Relaxed structures: IrB

Films of IrB with (010) faces were cut to different thicknesses. Each has the bulk's composition, and bare surfaces. The in-plane lattice was held at the bulk's, and all atoms relaxed.

IrB (Pnma), relaxed in PBEsol (Quantum ESPRESSO):
{"group": "Pnma", "cell": {"a": 5.749, "b": 3.823, "c": 4.036}, "sites": [["B", "4c", 0.0968, 0.25, 0.5122], ["Ir", "4c", 0.2327, 0.25, 0.0111]]}

The (010) surface of IrB (Pnma), 3.8 Å film, relaxed in PBEsol (Quantum ESPRESSO):
8
Lattice="4.0364 0 0 0 5.7479 0 0 0 14.9154" pbc="T T F"
Ir 2.018 1.545 6.542
Ir 0 4.419 6.542
B 0 2.367 6.566
B 2.018 5.241 6.566
B 2.018 0.507 8.349
B 0 3.381 8.349
Ir 0 1.329 8.374
Ir 2.018 4.203 8.374

The (010) surface of IrB (Pnma), 5.7 Å film, relaxed in PBEsol (Quantum ESPRESSO):
12
Lattice="4.0364 0 0 0 5.7479 0 0 0 16.8308" pbc="T T F"
Ir 2.019 1.516 6.567
B 0.001 2.359 6.57
Ir 4.036 4.39 6.567
B 2.018 5.233 6.57
B 2.019 0.538 8.415
Ir 0.001 1.307 8.415
B 4.036 3.412 8.415
Ir 2.018 4.181 8.415
Ir 2.019 1.516 10.264
B 0.001 2.359 10.261
Ir 4.036 4.39 10.264
B 2.018 5.233 10.261

The (010) surface of IrB (Pnma), 7.7 Å film, relaxed in PBEsol (Quantum ESPRESSO):
16
Lattice="4.0364 0 0 0 5.7479 0 0 0 18.7462" pbc="T T F"
B 0 2.429 6.548
B 2.018 5.303 6.548
Ir 2.019 1.591 6.555
Ir 4.036 4.465 6.555
B 2.019 0.598 8.384
Ir 0 1.376 8.425
B 4.036 3.472 8.384
Ir 2.018 4.25 8.425
Ir 2.019 1.498 10.322
Ir 4.036 4.372 10.322
B 0 2.276 10.362
B 2.018 5.15 10.362
B 2.019 0.445 12.198
Ir 0 1.283 12.192
B 4.036 3.319 12.198
Ir 2.018 4.156 12.192
